Relaxed structures: Fd-3m LiGa(110) on F-43m CdSe(110)

3 cells of LiGa(110) on 3 of CdSe(110), with [1-1-2] along [1-1-2]; the film is strained by −0.5% and −0.5% in the plane and +0.3% along its normal. The learned potential PET-MAD placed the film on the substrate, for up to three pairs of terminations. DFT then relaxed up to 6 Å on each side of the interface, with the rest of the substrate held and the rest of the film rigid, and the same atoms of each slab alone.

The interface (33 Cd, 36 Ga, 36 Li and 33 Se atoms), relaxed in r2SCAN+rVV10:
138
Lattice="4.3211 6.1109 0 -8.6421 6.1109 0 0 0 50.4" pbc="T T F"
Se -2.155 1.693 7.548
Se -6.476 7.804 7.548
Se -2.155 7.804 7.548
Cd 0.005 0.479 8.28
Cd -4.316 6.59 8.28
Cd 0.005 6.59 8.28
Cd -2.156 3.071 9.773
Cd 2.165 3.071 9.773
Cd -2.156 9.182 9.773
Se -4.318 4.598 9.942
Se 0.003 4.598 9.942
Se -4.318 10.708 9.942
Se -2.156 1.574 12.01
Se -6.477 7.685 12.01
Se -2.156 7.685 12.01
Cd 0.005 0.041 12.099
Cd -4.316 6.152 12.099
Cd 0.005 6.152 12.099
Cd -2.16 3.055 14.205
Cd 2.16 3.055 14.205
Se -4.321 4.583 14.205
Se 0 4.583 14.205
Cd -2.16 9.166 14.205
Se -4.321 10.694 14.205
Cd 0 0 16.365
Se -2.161 1.528 16.365
Cd -4.321 6.111 16.365
Cd 0 6.111 16.365
Se -6.482 7.639 16.365
Se -2.161 7.639 16.365
Cd -2.16 3.055 18.526
Cd 2.16 3.055 18.526
Se -4.321 4.583 18.526
Se 0 4.583 18.526
Cd -2.16 9.166 18.526
Se -4.321 10.694 18.526
Cd 0 0 20.686
Se -2.16 1.528 20.686
Cd -4.321 6.111 20.686
Cd 0 6.111 20.686
Se -6.482 7.639 20.686
Se -2.161 7.639 20.686
Cd -2.16 3.055 22.847
Cd 2.16 3.055 22.847
Se -4.321 4.583 22.847
Se 0 4.583 22.847
Cd -2.16 9.166 22.847
Se -4.321 10.694 22.847
Se 2.134 7.563 24.911
Cd -4.389 6.084 25.014
Cd -0.032 6.085 25.014
Cd -8.59 6.165 24.967
Se -2.205 7.584 24.972
Se -6.454 7.719 25.085
Cd -2.235 2.927 27.085
Se -0.093 4.438 27.061
Cd -2.227 9.082 27.109
Cd 2.219 3.204 27.227
Se -4.401 4.532 27.169
Se -4.23 10.834 27.191
Se 1.737 7.376 29.076
Se -2.367 7.451 29.294
Cd -0.397 5.431 29.48
Cd -4.754 5.824 29.483
Cd 4.049 6.119 29.474
Se -5.886 8.574 29.777
Li -0.125 8.825 29.88
Li -3.544 9.648 30.14
Li -1.7 1.895 31.365
Li 2.416 4.819 31.611
Li -2.791 5.259 31.605
Ga -5.594 4.597 31.749
Ga 1.298 2.382 31.837
Ga -0.474 4.16 31.807
Li -4.944 7.327 31.775
Ga -7.849 5.99 31.862
Ga -1.857 8.114 31.855
Ga 0.173 6.583 32.091
Li -2.902 10.055 33.643
Li -0.358 8.675 33.828
Ga -2.05 3.536 33.885
Li 0.914 4.592 33.942
Ga -4.172 5.077 33.928
Li -6.38 6.529 33.907
Ga -3.494 7.57 33.925
Ga -5.644 9.085 33.889
Li 0.008 1.915 33.95
Ga 3.702 5.485 33.976
Li -1.4 6.015 33.999
Ga 1.723 7.12 33.961
Ga -5.644 4.52 36.05
Ga -1.974 8.101 36.039
Li -4.152 9.605 36.037
Ga 1.556 2.471 36.073
Li -3.464 3.015 36.114
Ga -0.582 4.032 36.067
Li 2.3 5.002 36.132
Li -2.753 5.552 36.143
Ga -7.785 6.038 36.114
Ga 0.157 6.571 36.089
Li -4.94 7.067 36.102
Li -1.274 1.458 36.163
Li 0.147 1.983 38.298
Ga -2.015 3.51 38.285
Li 0.855 4.527 38.298
Ga -4.186 5.035 38.285
Ga 3.746 5.547 38.285
Li -1.294 6.057 38.298
Li -6.346 6.564 38.298
Ga 1.575 7.072 38.285
Ga -3.456 7.584 38.285
Li -0.585 8.601 38.298
Ga -5.626 9.109 38.285
Li -2.734 10.131 38.298
Li -1.271 1.483 40.461
Ga 1.561 2.482 40.509
Li -3.484 2.991 40.468
Ga -0.563 4.023 40.505
Ga -5.641 4.519 40.509
Li 2.278 5.027 40.468
Li -2.711 5.557 40.461
Ga -7.764 6.06 40.505
Ga 0.121 6.556 40.509
Li -4.924 7.064 40.468
Ga -2.003 8.097 40.505
Li -4.152 9.631 40.461
Ga -2.081 3.487 42.644
Ga -4.111 5.06 42.635
Ga 3.68 5.524 42.644
Ga 1.65 7.097 42.635
Ga -3.522 7.561 42.644
Ga -5.551 9.134 42.635
Li 0.037 1.945 42.903
Li 0.968 4.566 42.895
Li -1.403 6.019 42.903
Li -6.234 6.603 42.895
Li -0.472 8.64 42.895
Li -2.844 10.093 42.903

The strained slab of Fd-3m LiGa(110) alone (36 Ga and 36 Li atoms), relaxed in r2SCAN+rVV10:
72
Lattice="4.3211 6.1109 0 -8.6421 6.1109 0 0 0 25.6" pbc="T T F"
Li -1.197 1.474 6.938
Li -2.638 5.546 6.944
Li -3.59 2.932 6.963
Li 2.171 4.97 6.958
Li -5.03 7.005 6.955
Li -4.083 9.62 6.953
Ga 1.518 2.448 7.332
Ga -0.544 3.993 7.337
Ga -5.686 4.484 7.333
Ga -7.746 6.031 7.336
Ga 0.076 6.522 7.332
Ga -1.986 8.067 7.336
Ga 1.592 7.045 9.45
Li 0.072 1.941 9.482
Ga -2.062 3.47 9.453
Li 0.898 4.501 9.49
Ga -4.169 5.008 9.451
Ga 3.699 5.507 9.453
Li -1.368 6.014 9.483
Li -6.304 6.537 9.488
Ga -3.503 7.544 9.453
Li -0.544 8.574 9.49
Ga -5.61 9.082 9.453
Li -2.808 10.089 9.485
Li -1.31 1.431 11.697
Ga 1.564 2.457 11.684
Li -3.48 2.973 11.7
Ga -0.595 3.982 11.685
Ga -5.637 4.494 11.684
Li 2.281 5.009 11.7
Li -2.751 5.505 11.698
Ga -7.797 6.019 11.684
Ga 0.124 6.531 11.683
Li -4.921 7.047 11.7
Ga -2.036 8.056 11.685
Li -4.191 9.579 11.699
Li 0.13 1.95 13.91
Ga -2.032 3.477 13.898
Li 0.839 4.494 13.91
Ga -4.203 5.002 13.897
Ga 3.729 5.514 13.898
Li -1.31 6.024 13.91
Li -6.363 6.531 13.91
Ga 1.559 7.039 13.897
Ga -3.472 7.551 13.898
Li -0.602 8.568 13.91
Ga -5.643 9.076 13.897
Li -2.751 10.098 13.91
Li -1.288 1.45 16.073
Ga 1.544 2.449 16.121
Li -3.501 2.958 16.08
Ga -0.58 3.99 16.117
Ga -5.657 4.486 16.121
Li 2.261 4.995 16.08
Li -2.728 5.524 16.073
Ga -7.781 6.027 16.117
Ga 0.104 6.523 16.121
Li -4.941 7.032 16.08
Ga -2.02 8.064 16.117
Li -4.168 9.598 16.073
Ga -4.128 5.027 18.247
Ga 1.634 7.064 18.247
Ga -5.568 9.101 18.247
Ga -2.098 3.454 18.257
Ga 3.664 5.491 18.257
Ga -3.538 7.528 18.257
Li 0.02 1.912 18.515
Li 0.951 4.533 18.507
Li -1.42 5.986 18.515
Li -6.251 6.57 18.507
Li -0.489 8.607 18.507
Li -2.86 10.06 18.515
